Relaxed point defects in Ge3CdO7 (P-1)

Each is one defect in a periodic cell, named by the atoms that it adds and removes. Nearby atoms may have rearranged, and its site needn't be the most stable one. Unless it was free, the lattice is the bulk crystal's, which may come from another functional.

Cd in place of one O atom (Cd9Ge24O55, charge -1, atomic moments summing to 0.8 μB), loosely relaxed in r2SCAN:
88
Lattice="-2.714 -7.8676 -5.6585 -8.0486 1.8029 5.8806 -7.5394 4.1853 -7.0267" pbc="T T T"
O -10.044 -3.52 -9.989
O -12.058 -1.982 -9.495
Cd -9.953 -1.259 -9.148
Ge -9.096 -4.283 -8.76
O -8.123 -2.913 -8.242
O -7.982 1.937 -8.199
O -12.219 -3.928 -7.656
O -5.582 -3.956 -7.455
Ge -7.443 0.297 -7.402
O -9.771 -4.947 -7.21
Ge -13.495 -2.825 -7.135
O -9.155 -0.317 -7.15
Ge -6.86 -2.832 -7.019
O -13.204 -1.118 -6.923
Ge -4.989 -5.547 -6.744
O -6.597 -1.165 -6.575
Ge -11.264 1.661 -6.568
O -9.679 2.577 -6.315
O -10.264 -2.637 -6.225
O -4.17 -7.019 -5.985
Ge -16.708 -0.966 -6.029
O -14.326 -3.481 -5.681
Ge -9.951 -1.019 -5.703
O -7.727 -3.542 -5.587
O -7.176 1.189 -5.619
Ge -9.533 -4.078 -5.39
O -11.026 0.312 -5.361
O -11.403 -4.671 -5.17
O -4.989 -4.721 -5.052
O -15.367 -0.896 -4.874
O -8.97 -5.692 -4.746
O -8.616 -0.95 -4.531
Cd -9.563 3.696 -4.384
Ge -14.543 0.631 -4.326
Ge -7.871 0.597 -4.071
Cd -13.574 -2.261 -3.912
O -11.371 -1.72 -3.862
O -5.386 2.364 -3.935
O -11.593 2.472 -3.887
Cd -6.934 -2.453 -3.83
Ge -5.62 -5.565 -3.633
O -2.502 -3.402 -3.551
O -9.468 -3.64 -3.502
O -4.886 -1.801 -3.546
O -15.731 1.511 -3.284
O -8.89 1.798 -3.269
Ge -12.816 3.455 -3.165
O -13.517 -0.136 -3.12
Cd -11.38 0.447 -3.034
Cd -4.663 0.405 -2.88
O -12.977 -4.201 -2.752
O -6.896 -0.012 -2.759
O -6.725 -4.522 -2.681
O -12.05 4.996 -2.725
Ge -3.631 -2.454 -2.575
Ge -10.334 -2.371 -2.62
Cd -8.884 -5.715 -2.46
O -9.489 -0.918 -2.089
O -2.956 -0.977 -1.81
O -13.621 2.837 -1.671
O -7.237 -2.325 -1.637
Ge -8.955 2.3 -1.401
O -10.764 1.766 -1.26
O -3.823 -3.516 -1.178
Ge -7.89 -0.706 -1.151
O -11.061 -3.022 -1.085
O -4.09 1.653 -1.127
Ge -6.717 -3.99 -0.854
Ge -1.45 -0.843 -0.806
O -14.223 5.196 -0.734
O -8.44 -4.587 -0.579
O -8.36 0.883 -0.513
O -6.016 -0.34 -0.391
O -11.554 -0.724 -0.102
Ge -13.401 3.736 0.078
Ge -11.442 1.002 0.193
Ge -5.113 1.053 0.198
O -8.74 -1.543 0.393
Ge -10.483 -2.113 0.508
O -12.728 2.104 0.719
Cd -6.033 -1.974 1.087
O -10.225 -3.767 1.336
O -3.9 0.881 1.509
O -10.301 1.118 1.546
Ge -9.289 2.488 2.018
Cd -8.496 -0.556 2.428
O -6.343 -0.165 2.586
O -8.354 1.666 3.255

Cd in place of one Ge atom (Cd9Ge23O56, charge -2), loosely relaxed in r2SCAN:
88
Lattice="-2.714 -7.8676 -5.6585 -8.0486 1.8029 5.8806 -7.5394 4.1853 -7.0267" pbc="T T T"
O -10.069 -3.721 -9.91
O -11.918 -1.857 -9.418
Cd -9.759 -1.42 -9.278
Ge -8.979 -4.305 -8.736
O -8.076 -2.856 -8.258
O -8.03 2.065 -8.055
O -12.099 -3.93 -7.678
O -5.721 -4.091 -7.565
Ge -7.406 0.398 -7.457
O -9.175 -0.216 -7.335
O -9.651 -4.953 -7.188
Ge -13.407 -2.852 -7.202
Ge -6.768 -2.783 -7.026
O -13.18 -1.142 -6.956
Ge -5.013 -5.674 -6.84
O -6.671 -1.08 -6.628
O -10.179 -2.585 -6.206
Ge -16.555 -0.889 -6.157
O -10.13 2.549 -6.161
Ge -11.907 1.91 -6.054
O -4.263 -7.149 -5.963
Ge -9.987 -0.879 -5.881
O -13.714 1.205 -5.914
O -14.222 -3.503 -5.75
O -7.158 1.313 -5.686
O -7.632 -3.443 -5.572
Ge -9.395 -4.074 -5.429
O -11.224 0.284 -5.415
O -5.031 -4.753 -5.146
O -15.269 -0.841 -4.91
O -8.795 -5.732 -4.79
O -8.773 -0.764 -4.58
Ge -14.415 0.611 -4.361
Cd -9.505 3.772 -4.344
O -11.877 2.341 -4.17
Ge -7.792 0.651 -4.135
O -5.206 2.455 -3.978
Cd -13.621 -2.313 -3.933
O -11.457 -1.821 -3.878
Cd -7.025 -2.306 -3.71
Ge -5.462 -5.408 -3.565
O -9.339 -3.615 -3.57
O -4.85 -1.954 -3.617
O -15.432 1.74 -3.438
O -8.858 1.776 -3.27
Ge -12.91 3.492 -3.291
O -13.419 -0.096 -3.143
O -2.588 -3.534 -2.988
O -6.715 -0.062 -3.007
Cd -11.253 0.338 -3.027
Cd -4.564 0.38 -2.958
O -13.206 -4.403 -2.893
O -11.915 4.878 -2.813
Ge -10.47 -2.564 -2.671
O -6.505 -4.325 -2.599
Cd -8.853 -5.637 -2.451
Ge -3.845 -2.533 -2.338
O -9.551 -1.19 -2.004
O -3.003 -1.032 -1.855
O -13.582 2.874 -1.737
O -7.009 -2.196 -1.405
O -10.621 1.772 -1.358
Ge -8.812 2.25 -1.41
O -11.272 -3.35 -1.315
O -4.089 1.537 -1.078
O -4.588 -3.144 -0.806
Ge -8.194 -1.011 -0.82
O -14.038 5.262 -0.812
Ge -6.425 -3.847 -0.74
O -8.076 0.738 -0.678
O -8.196 -4.468 -0.621
Ge -1.762 -0.982 -0.587
O -12.027 -0.475 -0.582
Ge -11.549 1.065 0.009
Ge -13.336 3.817 0.036
O -5.162 -0.783 0.184
Ge -4.88 0.927 0.396
O -8.588 3.097 0.39
Cd -10.948 -2.028 0.622
O -12.738 2.189 0.649
O -8.739 -1.615 0.714
O -10.321 1.021 1.321
O -10.227 -3.997 1.388
O -3.696 0.992 1.715
Ge -9.36 2.415 1.88
Cd -8.592 -0.466 2.523
O -6.409 0.035 2.589
O -8.32 1.757 3.077

Cd in place of one Ge atom (Cd9Ge23O56, charge -1, atomic moments summing to 0.9 μB), loosely relaxed in r2SCAN:
88
Lattice="-2.714 -7.8676 -5.6585 -8.0486 1.8029 5.8806 -7.5394 4.1853 -7.0267" pbc="T T T"
O -10.049 -3.63 -9.934
O -11.913 -1.841 -9.435
Cd -9.768 -1.381 -9.188
Ge -8.978 -4.289 -8.75
O -8.075 -2.849 -8.259
O -8.03 2.06 -8.059
O -12.118 -3.933 -7.691
O -5.711 -4.088 -7.562
Ge -7.399 0.398 -7.453
O -9.172 -0.203 -7.312
O -9.659 -4.939 -7.211
Ge -13.423 -2.855 -7.208
Ge -6.767 -2.785 -7.026
O -13.195 -1.144 -6.963
Ge -5.017 -5.687 -6.856
O -6.662 -1.083 -6.626
O -10.178 -2.58 -6.214
Ge -16.505 -0.922 -6.159
O -10.127 2.558 -6.156
Ge -11.905 1.918 -6.055
O -4.251 -7.148 -5.965
Ge -9.993 -0.877 -5.866
O -13.721 1.208 -5.91
O -14.236 -3.5 -5.752
O -7.15 1.307 -5.687
O -7.629 -3.447 -5.572
Ge -9.393 -4.069 -5.437
O -11.235 0.287 -5.418
O -5.011 -4.755 -5.145
O -15.267 -0.833 -4.89
O -8.802 -5.732 -4.807
O -8.782 -0.758 -4.566
Cd -9.505 3.784 -4.351
Ge -14.394 0.617 -4.344
O -11.883 2.342 -4.171
Ge -7.782 0.645 -4.134
O -5.235 2.451 -3.99
Cd -13.615 -2.321 -3.932
O -11.46 -1.821 -3.881
Cd -7.028 -2.304 -3.712
Ge -5.483 -5.397 -3.563
O -9.341 -3.616 -3.575
O -4.848 -1.961 -3.62
O -15.442 1.731 -3.437
O -8.815 1.811 -3.282
Ge -12.918 3.496 -3.3
O -13.411 -0.099 -3.122
Cd -11.242 0.345 -3.051
O -2.597 -3.552 -3.002
O -6.717 -0.079 -3.001
Cd -4.569 0.375 -2.956
O -13.195 -4.402 -2.896
O -11.935 4.89 -2.818
Ge -10.472 -2.568 -2.678
O -6.526 -4.324 -2.59
Cd -8.846 -5.637 -2.469
Ge -3.844 -2.532 -2.338
O -9.567 -1.187 -2.006
O -2.994 -1.039 -1.859
O -13.582 2.874 -1.741
O -7.019 -2.195 -1.392
O -10.612 1.742 -1.366
Ge -8.807 2.252 -1.413
O -11.261 -3.347 -1.302
O -4.085 1.534 -1.084
O -4.589 -3.146 -0.808
Ge -8.211 -1.011 -0.835
O -14.055 5.253 -0.809
Ge -6.423 -3.838 -0.733
O -8.072 0.731 -0.674
O -8.216 -4.443 -0.61
Ge -1.759 -0.984 -0.586
O -11.993 -0.508 -0.521
Ge -11.522 1.061 0.025
Ge -13.337 3.796 0.028
O -5.163 -0.785 0.177
Ge -4.889 0.926 0.386
O -8.59 3.097 0.377
Cd -10.961 -2.078 0.62
O -12.724 2.176 0.649
O -8.798 -1.634 0.701
O -10.299 1.014 1.331
O -10.229 -4.022 1.42
O -3.702 1.002 1.707
Ge -9.342 2.417 1.88
Cd -8.596 -0.467 2.529
O -6.419 0.024 2.571
O -8.306 1.763 3.08

Ge in place of one O atom (Cd8Ge25O55, charge +2), loosely relaxed in r2SCAN:
88
Lattice="-2.714 -7.8676 -5.6585 -8.0486 1.8029 5.8806 -7.5394 4.1853 -7.0267" pbc="T T T"
O -10.005 -3.626 -10.033
O -11.945 -1.95 -9.24
Cd -9.814 -1.388 -9.206
Ge -9.021 -4.336 -8.825
O -8.07 -2.948 -8.266
O -8.029 2.065 -8.118
Ge -7.405 0.404 -7.556
O -5.612 -3.954 -7.375
O -9.16 -0.236 -7.397
O -9.646 -4.966 -7.237
Ge -13.377 -2.898 -7.204
Ge -6.915 -2.852 -6.926
O -13.231 -1.191 -6.838
Ge -4.993 -5.592 -6.699
O -6.686 -1.108 -6.692
O -6.784 -6.156 -6.611
O -10.273 -2.58 -6.199
O -10.069 2.546 -6.241
Ge -16.578 -0.866 -6.133
Ge -11.845 1.952 -6.142
O -4.265 -7.113 -5.954
Ge -9.999 -0.875 -5.959
O -13.727 1.259 -5.923
O -7.065 1.261 -5.776
O -7.794 -3.498 -5.5
O -11.233 0.288 -5.503
Ge -9.527 -4.114 -5.445
O -4.747 -4.723 -4.931
O -15.329 -0.815 -4.868
O -8.881 -5.741 -4.736
Ge -5.52 -1.603 -4.699
O -8.792 -0.758 -4.633
Ge -14.41 0.629 -4.375
Cd -9.458 3.733 -4.415
Ge -7.701 0.575 -4.246
O -11.757 2.399 -4.241
O -5.248 2.363 -4.054
O -6.382 -6.798 -3.929
Cd -13.715 -2.273 -3.892
O -11.57 -1.832 -3.787
O -9.61 -3.715 -3.468
O -15.502 1.749 -3.519
Ge -5.419 -5.413 -3.395
Cd -7.634 -2.551 -3.44
O -6.423 -0.273 -3.396
O -8.59 1.77 -3.328
Ge -12.842 3.485 -3.345
O -2.94 -3.571 -3.235
O -13.393 -0.019 -3.156
Cd -11.241 0.367 -3.243
O -13.021 -4.251 -2.779
Cd -4.392 0.625 -2.817
O -11.926 4.898 -2.792
Ge -10.606 -2.529 -2.555
O -6.481 -4.289 -2.513
Ge -4.121 -2.361 -2.502
Cd -8.78 -5.677 -2.349
O -9.498 -1.206 -2.119
O -9.461 3.776 -2.059
O -2.978 -1.038 -1.971
O -13.54 2.854 -1.778
Ge -8.699 2.172 -1.483
O -10.457 1.472 -1.441
O -7.046 -2.162 -1.3
O -11.221 -3.072 -0.964
O -4.583 -3.123 -0.85
O -14.055 5.306 -0.869
Ge -8.305 -1.048 -0.79
O -7.906 0.651 -0.79
Ge -1.752 -0.95 -0.676
O -8.209 -4.373 -0.551
Ge -6.39 -3.843 -0.625
Ge -13.347 3.829 -0.084
O -11.525 4.216 -0.104
O -5.067 -0.73 0.101
Ge -11.117 0.99 0.091
O -11.753 -0.652 0.173
O -8.585 3.067 0.364
Ge -4.918 0.971 0.47
O -12.603 1.823 0.65
O -9.196 -1.534 0.663
Ge -10.936 -2.255 0.838
O -10.248 -3.872 1.391
O -10.029 1.11 1.444
Ge -9.142 2.553 2.015
Cd -8.526 -0.41 2.513
O -6.355 -0.004 2.515
O -8.23 1.818 3.268

Ge in place of one O atom (Cd8Ge25O55, charge +4), loosely relaxed in r2SCAN:
88
Lattice="-2.714 -7.8676 -5.6585 -8.0486 1.8029 5.8806 -7.5394 4.1853 -7.0267" pbc="T T T"
O -9.895 -3.607 -10.152
O -11.886 -1.949 -9.329
Cd -9.768 -1.427 -9.107
Ge -8.945 -4.341 -8.879
O -8.059 -2.905 -8.346
O -8.047 2.056 -8.095
Ge -7.378 0.394 -7.485
O -9.639 -4.961 -7.319
Ge -13.362 -2.953 -7.259
O -9.157 -0.165 -7.31
Ge -6.735 -2.795 -7.157
Ge -4.954 -5.659 -6.881
O -13.118 -1.248 -6.883
O -6.685 -1.116 -6.671
O -10.11 -2.562 -6.265
O -10.218 2.619 -6.241
O -4.209 -7.16 -6.088
Ge -16.719 -0.971 -6.011
Ge -11.841 1.762 -6.019
O -13.722 1.187 -5.888
Ge -9.817 -0.906 -5.824
O -7.594 -3.6 -5.747
O -7.05 1.239 -5.666
Ge -9.398 -4.093 -5.573
O -11.251 -4.751 -5.385
O -11.131 0.199 -5.432
O -4.725 -4.774 -5.004
O -15.309 -0.844 -4.933
O -8.842 -5.696 -4.833
O -8.542 -0.878 -4.519
Cd -9.361 3.685 -4.442
Ge -14.489 0.596 -4.328
O -11.843 2.305 -4.229
O -6.365 -6.822 -4.073
Ge -7.538 0.529 -4.083
O -5.153 2.417 -4.094
Cd -13.626 -2.311 -4.037
Cd -7.168 -2.669 -3.859
O -11.483 -1.851 -3.916
O -9.342 -3.625 -3.592
Ge -5.419 -5.454 -3.453
O -15.568 1.736 -3.497
Ge -12.86 3.5 -3.375
O -8.617 1.692 -3.306
O -5.07 -2.061 -3.177
Cd -4.107 0.586 -3.21
O -13.489 -0.113 -3.106
Cd -11.322 0.326 -3.131
O -12.907 -4.259 -2.902
O -11.868 4.884 -2.888
O -6.375 0.069 -2.782
Ge -10.481 -2.574 -2.731
O -6.538 -4.401 -2.476
Ge -3.568 -2.914 -2.465
Cd -8.762 -5.644 -2.393
O -9.687 -1.111 -2.095
O -9.416 3.78 -2.146
O -3.078 -1.212 -1.928
O -13.579 2.854 -1.84
Ge -5.695 -1.275 -1.666
O -13.545 -2.201 -1.632
Ge -8.75 2.185 -1.481
O -10.533 1.495 -1.385
O -7.241 -2.103 -1.281
O -3.998 1.599 -1.182
O -11.134 -3.199 -1.137
O -13.993 5.231 -0.911
O -4.787 -2.941 -0.825
Ge -8.556 -0.946 -0.775
Ge -1.799 -0.996 -0.68
Ge -6.501 -4.055 -0.55
O -8.023 0.693 -0.631
O -8.294 -4.409 -0.472
O -11.464 4.232 -0.162
O -5.236 -0.603 -0.073
Ge -13.28 3.735 -0.087
O -11.783 -0.759 0.143
Ge -11.37 0.952 0.08
Ge -4.858 1.119 0.297
Ge -10.972 -2.359 0.513
O -12.696 2.017 0.538
O -9.269 -1.576 0.711
O -10.289 -3.792 1.448
O -10.233 1.134 1.443
Ge -9.128 2.481 1.839
O -6.286 -0.003 2.406
Cd -8.417 -0.401 2.488
O -8.177 1.778 3.08

Ge in place of one O atom (Cd8Ge25O55, charge -2), loosely relaxed in r2SCAN:
88
Lattice="-2.714 -7.8676 -5.6585 -8.0486 1.8029 5.8806 -7.5394 4.1853 -7.0267" pbc="T T T"
O -10.05 -3.553 -9.894
O -11.931 -1.853 -9.38
Cd -9.793 -1.341 -9.089
Ge -9.046 -4.33 -8.737
O -8.007 -2.997 -8.25
O -8.061 1.951 -8.079
O -11.502 0.892 -7.867
O -12.221 -3.946 -7.657
Ge -7.481 0.261 -7.387
Ge -13.563 -2.914 -7.17
O -9.189 -0.34 -7.084
Ge -6.798 -2.885 -6.976
O -6.591 -6.01 -6.877
Ge -4.782 -5.51 -6.947
O -13.227 -1.223 -6.917
O -6.577 -1.19 -6.637
O -10.101 -2.671 -6.305
Ge -11.573 1.754 -6.202
O -9.997 2.71 -6.207
O -4.077 -7.047 -6.113
Ge -16.707 -0.989 -6.077
O -14.366 -3.491 -5.681
Ge -10.047 -1.068 -5.614
O -7.193 1.141 -5.601
O -7.614 -3.587 -5.525
Ge -9.476 -4.141 -5.436
O -11.353 -4.717 -5.307
O -11.135 0.278 -5.304
O -4.719 0.273 -5.16
O -4.695 -4.706 -5.078
O -15.393 -0.849 -4.894
O -8.674 -0.934 -4.474
Ge -14.591 0.768 -4.547
Cd -9.513 3.782 -4.299
O -6.369 -6.773 -4.105
Cd -13.44 -2.14 -4.01
O -11.162 -1.782 -3.952
Ge -7.83 0.563 -4.003
O -11.533 2.466 -3.995
O -5.4 2.29 -3.92
Cd -6.969 -2.366 -3.739
Ge -5.398 -5.373 -3.56
O -9.625 -3.831 -3.596
O -13.46 0.018 -3.413
O -2.749 -3.566 -3.34
O -4.947 -1.823 -3.344
O -15.722 1.561 -3.31
Ge -12.862 3.35 -3.286
O -8.83 1.811 -3.249
Cd -11.403 0.449 -3
O -12.833 -4.152 -2.894
Cd -4.685 0.382 -2.814
O -12.082 4.889 -2.815
O -6.584 -4.385 -2.658
O -6.889 -0.131 -2.721
Cd -8.765 -5.709 -2.563
Ge -10.074 -2.357 -2.608
Ge -3.71 -2.463 -2.349
O -2.812 -0.971 -1.951
O -9.849 -0.66 -1.974
O -8.292 -2.459 -1.923
O -13.651 2.827 -1.741
O -13.475 -2.039 -1.649
O -6.997 2.865 -1.551
Ge -8.92 2.254 -1.381
O -10.752 1.811 -1.231
O -11.052 -2.997 -1.137
Ge -8.309 -0.888 -0.931
Ge -6.651 -4 -0.725
Ge -1.598 -0.9 -0.657
O -14.272 5.157 -0.655
O -8.359 -4.767 -0.606
O -5.135 -0.387 -0.464
O -8.245 0.835 -0.495
O -11.806 -0.675 0.061
Ge -13.426 3.7 0.093
Ge -11.45 1.017 0.201
Ge -4.756 1.182 0.16
O -9.212 -1.54 0.548
Ge -6.315 -1.655 0.594
Ge -10.897 -2.204 0.663
O -6.116 2.081 0.803
O -10.275 -3.865 1.35
O -10.259 1.159 1.494
Ge -9.157 2.482 1.933
O -6.356 -0.409 2.371
Cd -8.656 -0.566 2.5
O -8.171 1.598 3.05

Ge in place of one O atom (Cd8Ge25O55, charge +3, atomic moments summing to 0.8 μB), loosely relaxed in r2SCAN:
88
Lattice="-2.714 -7.8676 -5.6585 -8.0486 1.8029 5.8806 -7.5394 4.1853 -7.0267" pbc="T T T"
O -10.001 -3.588 -10.031
O -11.952 -1.931 -9.23
Cd -9.822 -1.366 -9.194
Ge -9.032 -4.319 -8.824
O -8.065 -2.933 -8.259
O -8.074 2.056 -8.135
Ge -7.386 0.442 -7.54
O -5.599 -3.993 -7.402
O -9.069 -0.305 -7.348
O -9.618 -4.955 -7.226
Ge -13.369 -2.888 -7.22
Ge -6.907 -2.927 -6.938
O -13.245 -1.185 -6.831
Ge -4.994 -5.618 -6.712
O -6.788 -6.168 -6.608
O -6.552 -1.211 -6.533
O -10.237 -2.598 -6.185
O -10.08 2.536 -6.246
Ge -16.606 -0.851 -6.124
Ge -11.854 1.948 -6.123
O -4.268 -7.132 -5.97
Ge -9.99 -0.895 -5.929
O -13.729 1.25 -5.903
O -7.059 1.24 -5.791
O -7.746 -3.502 -5.465
O -11.226 0.276 -5.513
Ge -9.499 -4.121 -5.418
O -4.768 -4.727 -4.949
O -15.348 -0.818 -4.867
Ge -5.521 -1.474 -4.826
O -8.87 -5.746 -4.725
O -8.788 -0.758 -4.603
Ge -14.414 0.607 -4.359
Cd -9.454 3.752 -4.427
Ge -7.724 0.599 -4.251
O -11.755 2.381 -4.228
O -5.279 2.367 -4.065
O -6.375 -6.805 -3.924
Cd -13.691 -2.285 -3.924
O -11.554 -1.837 -3.801
O -9.583 -3.71 -3.463
O -6.411 -0.304 -3.492
O -15.484 1.737 -3.48
Ge -5.427 -5.407 -3.397
Cd -7.609 -2.538 -3.413
Ge -12.84 3.478 -3.351
O -3.012 -3.56 -3.258
O -8.543 1.822 -3.33
Cd -11.262 0.352 -3.236
O -13.414 -0.045 -3.125
O -13.026 -4.272 -2.792
Cd -4.395 0.661 -2.832
O -11.939 4.892 -2.786
Ge -10.597 -2.534 -2.561
O -6.48 -4.277 -2.509
Ge -4.154 -2.391 -2.473
Cd -8.787 -5.682 -2.338
O -9.511 -1.199 -2.111
O -9.444 3.792 -2.058
O -3.039 -1.042 -1.992
O -13.555 2.852 -1.775
O -10.433 1.483 -1.463
Ge -8.676 2.194 -1.472
O -7.052 -2.152 -1.273
O -11.226 -3.078 -0.971
O -14.095 5.322 -0.876
O -4.602 -3.132 -0.846
Ge -8.321 -1.038 -0.784
O -7.885 0.652 -0.819
Ge -1.792 -0.959 -0.693
Ge -6.418 -3.848 -0.61
O -8.231 -4.366 -0.545
Ge -13.348 3.876 -0.092
O -11.531 4.237 -0.115
O -5.067 -0.742 0.109
O -11.813 -0.62 0.138
Ge -11.079 0.991 0.067
O -8.57 3.06 0.365
Ge -4.916 0.958 0.478
O -12.559 1.863 0.624
O -9.251 -1.496 0.657
Ge -10.978 -2.251 0.81
O -10.259 -3.839 1.403
O -10.024 1.091 1.441
Ge -9.139 2.538 2.007
Cd -8.509 -0.421 2.504
O -6.351 -0.014 2.508
O -8.231 1.805 3.264

Ge in place of one O atom (Cd8Ge25O55, charge -1, atomic moments summing to 0.8 μB), loosely relaxed in r2SCAN:
88
Lattice="-2.714 -7.8676 -5.6585 -8.0486 1.8029 5.8806 -7.5394 4.1853 -7.0267" pbc="T T T"
O -10.052 -3.519 -9.914
O -11.958 -1.837 -9.392
Cd -9.829 -1.311 -9.085
Ge -9.065 -4.309 -8.748
O -8.012 -2.987 -8.264
O -8.058 1.927 -8.106
O -12.233 -3.899 -7.645
Ge -7.49 0.253 -7.37
Ge -13.569 -2.846 -7.176
O -9.203 -0.336 -7.076
Ge -6.805 -2.893 -6.99
O -13.26 -1.143 -6.953
Ge -4.793 -5.541 -6.892
O -6.602 -6.127 -6.836
O -6.595 -1.201 -6.603
O -10.091 -2.688 -6.311
Ge -11.471 1.692 -6.273
O -9.95 2.695 -6.22
O -4.023 -7.051 -6.077
Ge -16.704 -0.971 -6.078
O -14.364 -3.464 -5.694
Ge -10.043 -1.097 -5.605
O -7.194 1.149 -5.605
O -7.619 -3.61 -5.54
Ge -9.467 -4.152 -5.436
O -11.353 -4.722 -5.286
O -11.124 0.257 -5.299
O -4.705 0.289 -5.157
O -4.683 -4.714 -5.079
O -15.369 -0.859 -4.914
O -8.669 -0.928 -4.475
Ge -14.565 0.698 -4.439
Cd -9.519 3.797 -4.3
O -6.398 -6.801 -4.098
Cd -13.437 -2.22 -3.977
O -11.179 -1.817 -3.985
Ge -7.851 0.588 -4.014
O -5.426 2.297 -3.927
O -11.507 2.484 -3.941
Cd -6.946 -2.349 -3.807
Ge -5.427 -5.38 -3.584
O -9.616 -3.842 -3.586
O -2.674 -3.499 -3.387
O -4.94 -1.792 -3.359
O -13.483 -0.082 -3.29
O -15.716 1.54 -3.295
O -8.829 1.841 -3.245
Ge -12.836 3.363 -3.249
Cd -11.447 0.479 -3.009
O -12.824 -4.184 -2.848
Cd -4.715 0.398 -2.82
O -12.109 4.932 -2.807
O -6.599 -4.357 -2.686
O -6.953 -0.127 -2.693
Ge -10.107 -2.384 -2.633
Cd -8.77 -5.698 -2.543
Ge -3.678 -2.433 -2.394
O -9.913 -0.66 -2.052
O -8.258 -2.407 -1.956
O -2.855 -0.933 -1.889
O -13.645 2.828 -1.724
O -13.512 -2.107 -1.62
O -7.006 2.87 -1.559
Ge -8.925 2.303 -1.374
O -10.731 1.812 -1.217
O -11.04 -2.996 -1.137
Ge -8.378 -0.792 -1.109
O -3.951 -3.317 -0.909
Ge -6.686 -3.942 -0.79
Ge -1.55 -0.896 -0.677
O -14.269 5.177 -0.677
O -8.376 -4.694 -0.608
O -8.242 0.848 -0.504
O -5.384 -0.428 -0.402
O -11.753 -0.675 0.042
Ge -13.421 3.716 0.082
Ge -11.434 1.028 0.216
Ge -4.823 1.113 0.189
O -9.095 -1.516 0.454
Ge -10.819 -2.183 0.627
Ge -6.197 -1.807 0.797
O -6.14 2.074 0.826
O -10.223 -3.808 1.363
O -10.252 1.142 1.521
Ge -9.149 2.466 1.956
O -6.329 -0.476 2.368
Cd -8.619 -0.576 2.464
O -8.166 1.572 3.077

Ge in place of one Cd atom (Cd7Ge25O56, charge +2), loosely relaxed in r2SCAN:
88
Lattice="-2.714 -7.8676 -5.6585 -8.0486 1.8029 5.8806 -7.5394 4.1853 -7.0267" pbc="T T T"
O -10.026 -3.59 -9.989
O -11.958 -1.872 -9.302
Cd -9.809 -1.417 -9.21
Ge -9.029 -4.318 -8.781
O -8.124 1.966 -8.359
O -8.055 -2.935 -8.255
Ge -7.37 0.303 -7.458
O -5.594 -4.008 -7.448
O -9.137 -0.25 -7.386
O -9.72 -4.944 -7.234
Ge -13.478 -2.834 -7.224
Ge -6.865 -2.891 -6.939
O -13.268 -1.133 -6.926
Ge -4.905 -5.654 -6.849
O -6.62 -1.172 -6.698
O -10.038 2.53 -6.264
O -10.205 -2.595 -6.199
Ge -16.612 -0.891 -6.165
O -4.071 -7.181 -6.143
Ge -11.844 1.924 -6.145
O -13.702 1.249 -5.951
Ge -9.977 -0.893 -5.913
O -14.288 -3.48 -5.755
O -7.219 1.291 -5.787
O -7.689 -3.496 -5.466
O -11.22 0.281 -5.51
Ge -9.472 -4.109 -5.414
O -4.762 -4.788 -5.003
O -15.36 -0.814 -4.899
O -8.798 -5.784 -4.802
O -8.79 -0.763 -4.592
Ge -14.408 0.604 -4.441
Cd -9.468 3.775 -4.411
O -11.708 2.404 -4.256
Ge -7.806 0.661 -4.172
O -6.359 -6.799 -3.997
O -5.282 2.402 -4.018
Cd -13.576 -2.266 -3.908
O -5.02 -1.898 -3.658
O -11.424 -1.762 -3.737
Cd -7.19 -2.24 -3.57
O -15.482 1.818 -3.603
O -9.515 -3.736 -3.48
Ge -5.47 -5.366 -3.439
O -2.874 -3.599 -3.255
O -8.884 1.793 -3.316
Ge -12.805 3.383 -3.295
O -13.374 0.016 -3.214
Cd -11.154 0.384 -3.169
O -6.769 0.004 -2.977
Cd -4.615 0.393 -3.021
O -12.753 -4.238 -2.82
O -12.032 4.905 -2.845
O -6.56 -4.27 -2.56
Cd -8.751 -5.641 -2.482
Ge -10.452 -2.529 -2.537
Ge -3.985 -2.483 -2.427
O -9.527 3.881 -2.056
O -9.461 -1.198 -1.9
O -3.06 -1.052 -1.921
O -13.642 2.868 -1.803
Ge -8.863 2.243 -1.452
O -10.676 1.62 -1.352
O -7.08 -2.142 -1.225
O -3.958 1.569 -1.136
O -11.154 -3.137 -0.99
O -4.597 -3.145 -0.867
O -14.147 5.269 -0.836
Ge -6.466 -3.816 -0.679
Ge -1.777 -0.989 -0.714
O -8.265 -4.434 -0.604
Ge -8.218 -0.925 -0.641
O -8.12 0.806 -0.592
O -11.559 -0.766 -0.099
Ge -13.365 3.804 0.002
Ge -11.539 0.991 0.083
O -5.083 -0.741 0.152
Ge -4.81 0.976 0.318
O -8.61 3.112 0.353
O -12.834 2.103 0.536
Ge -11.072 -2.252 0.818
O -8.793 -1.235 1.093
O -10.145 -3.747 1.355
O -10.525 1.213 1.49
Ge -9.287 2.381 1.835
O -6.435 -0.289 2.538
Ge -8.198 -0.544 2.692
O -8.256 1.335 2.795
